Relaxed crystal structures

K4MnCl6 (Im-3m), relaxed in r2SCAN+U+rVV10:
{"group": "Im-3m", "cell": {"a": 8.789}, "sites": [["K", "8c", 0.25, 0.25, 0.25], ["Mn", "2a", 0, 0, 0], ["Cl", "12e", 0.2915, 0, 0]]}

TlMnCl3 (Pm-3m), relaxed in r2SCAN+U+rVV10:
{"group": "Pm-3m", "cell": {"a": 4.989}, "sites": [["Tl", "1b", 0.5, 0.5, 0.5], ["Mn", "1a", 0, 0, 0], ["Cl", "3d", 0.5, 0, 0]]}

KMnOCl2 (P4/mmm), relaxed in r2SCAN+U+rVV10:
{"group": "P4/mmm", "cell": {"a": 5.092, "c": 3.616}, "sites": [["K", "1d", 0.5, 0.5, 0.5], ["Mn", "1a", 0, 0, 0], ["O", "1b", 0, 0, 0.5], ["Cl", "2f", 0, 0.5, 0]]}

KMnHCl2 (P4/mmm), relaxed in r2SCAN+U+rVV10:
{"group": "P4/mmm", "cell": {"a": 5.206, "c": 3.742}, "sites": [["K", "1d", 0.5, 0.5, 0.5], ["Mn", "1a", 0, 0, 0], ["H", "1b", 0, 0, 0.5], ["Cl", "2f", 0, 0.5, 0]]}

Mn2OCl2 (I-4m2), relaxed in r2SCAN+U+rVV10:
{"group": "I-4m2", "cell": {"a": 3.605, "c": 15.366}, "sites": [["O", "2a", 0, 0, 0], ["Mn", "4f", 0, 0.5, 0.0654], ["Cl", "4e", 0, 0, 0.3364]]}

Mn2OCl2 (Fddd), relaxed in r2SCAN+U+rVV10:
{"group": "Fddd", "origin": 2, "cell": {"a": 6.282, "b": 11.112, "c": 10.253}, "sites": [["O", "8a", 0.125, 0.125, 0.125], ["Mn", "16c", 0, 0, 0], ["Cl", "16g", 0.125, 0.125, 0.4472]]}

Mn4NCl5 (I-4), relaxed in r2SCAN+U+rVV10:
{"group": "I-4", "cell": {"a": 8.814, "c": 6.197}, "sites": [["N", "2a", 0, 0, 0], ["Cl", "2b", 0, 0, 0.5], ["Mn", "8g", 0.0716, 0.1722, 0.1742], ["Cl", "8g", 0.337, 0.1508, -0.0481]]}

MnMoCl5 (C2221), relaxed in r2SCAN+U+rVV10:
{"group": "C222_1", "cell": {"a": 5.974, "b": 19.24, "c": 6.054}, "sites": [["Mn", "4b", 0, 0.2404, 0.25], ["Mo", "4b", 0, 0.9993, 0.25], ["Cl", "4a", 0.3222, 0, 0], ["Cl", "8c", 0.1707, 0.0866, 0.498], ["Cl", "8c", 0.2058, 0.3065, 0.5188]]}

WCl3 (C2/m), relaxed in r2SCAN+U+rVV10:
{"group": "C2/m", "cell": {"a": 6.153, "b": 10.652, "c": 6.212, "beta": 108.91}, "sites": [["W", "4g", 0, 0.1664, 0], ["Cl", "4i", 0.2365, 0, 0.242], ["Cl", "8j", 0.2493, 0.3291, 0.2402]]}
